Relaxed surfaces of ZrVReO8 (P21)

Miller indices refer to the conventional cell with roughly a = 5.4 Å, b = 5.4 Å, c = 9.4 Å, beta = 91.0°. A slab's termination, or an adsorbate's site, needn't be the most stable one. Unless it was free, the lattice is the bulk crystal's, which may come from another functional.

A (001) slab (32 O, 4 Re, 4 V and 4 Zr atoms), relaxed in r2SCAN+rVV10:
44
Lattice="5.3157 0 0 0 5.3198 0 0 0 33.3817" pbc="T T F"
O 2.34 1.145 7.502
O 0.159 4.327 7.558
O 3.857 2.763 8.945
Re 2.674 1.516 9.107
V 0.107 4.254 9.122
O 1.281 0.042 9.64
O 3.886 0.133 9.586
O 1.225 2.652 9.568
O 2.733 1.586 11.221
O 4.928 3.777 11.21
Zr 1.115 2.644 11.86
Zr 3.834 5.304 11.856
O 0.017 1.12 12.507
O 2.219 4.244 12.491
O 3.671 2.706 14.089
O 1.067 2.789 14.128
O 3.721 5.317 14.148
V 4.849 1.601 14.596
Re 2.273 4.184 14.602
O 1.084 0.103 14.738
O 4.805 1.667 16.164
O 2.587 3.826 16.217
O 2.172 1.167 17.165
O 5.269 4.327 17.218
O 3.675 2.762 18.643
Re 2.486 1.524 18.779
V 5.226 4.261 18.786
O 1.038 2.657 19.234
O 1.088 0.046 19.292
O 3.692 0.129 19.254
O 2.54 1.584 20.89
O 4.742 3.78 20.875
Zr 0.925 2.644 21.526
Zr 3.644 5.303 21.522
O 5.146 1.117 22.172
O 2.026 4.246 22.161
O 3.478 2.702 23.741
O 0.873 2.793 23.796
O 3.534 5.312 23.813
V 4.652 1.594 24.259
Re 2.085 4.176 24.275
O 0.902 0.103 24.437
O 4.6 1.667 25.823
O 2.419 3.804 25.88

A (001) slab (48 O, 6 Re, 6 V and 6 Zr atoms), relaxed in r2SCAN+rVV10 with the first 26 atoms held:
66
Lattice="5.3157 0 0 0 5.3198 0 0 0 43.0443" pbc="T T F"
O 4.806 1.665 16.166
O 2.584 3.825 16.219
O 2.175 1.165 17.163
O 5.269 4.325 17.215
O 3.676 2.761 18.643
Re 2.488 1.523 18.778
V 5.227 4.259 18.784
O 1.039 2.654 19.231
O 1.091 0.043 19.289
O 3.695 0.128 19.252
O 2.541 1.58 20.889
O 4.746 3.78 20.873
Zr 0.927 2.642 21.524
Zr 3.647 5.302 21.52
O 5.143 1.12 22.171
O 2.033 4.24 22.155
O 3.482 2.703 23.755
O 0.878 2.788 23.792
O 3.534 5.314 23.813
V 4.662 1.599 24.26
Re 2.085 4.183 24.267
O 0.897 0.101 24.401
O 4.62 1.665 25.829
O 2.398 3.825 25.882
O 1.99 1.165 26.825
O 5.083 4.325 26.878
O 2.334 1.142 7.506
O 0.162 4.328 7.563
O 3.85 2.765 8.944
Re 2.67 1.515 9.11
V 0.105 4.255 9.126
O 1.282 0.038 9.648
O 3.887 0.135 9.587
O 1.22 2.648 9.572
O 2.732 1.587 11.223
O 4.924 3.775 11.213
Zr 1.112 2.643 11.861
Zr 3.832 5.304 11.858
O 0.015 1.119 12.51
O 2.216 4.242 12.493
O 3.668 2.703 14.092
O 1.064 2.788 14.13
O 3.719 5.314 14.15
V 4.848 1.599 14.598
Re 2.27 4.183 14.604
O 1.082 0.101 14.74
O 3.491 2.761 28.305
Re 2.303 1.523 28.44
V 5.041 4.259 28.447
O 3.51 0.128 28.914
O 0.854 2.654 28.895
O 0.906 0.043 28.952
O 4.559 3.779 30.535
O 2.357 1.582 30.551
Zr 0.742 2.644 31.186
Zr 3.461 5.302 31.183
O 4.965 1.115 31.832
O 1.842 4.247 31.821
O 3.292 2.698 33.396
O 0.686 2.795 33.458
O 3.354 5.308 33.472
V 4.469 1.595 33.918
Re 1.903 4.175 33.935
O 0.723 0.105 34.101
O 4.411 1.668 35.482
O 2.24 3.802 35.539
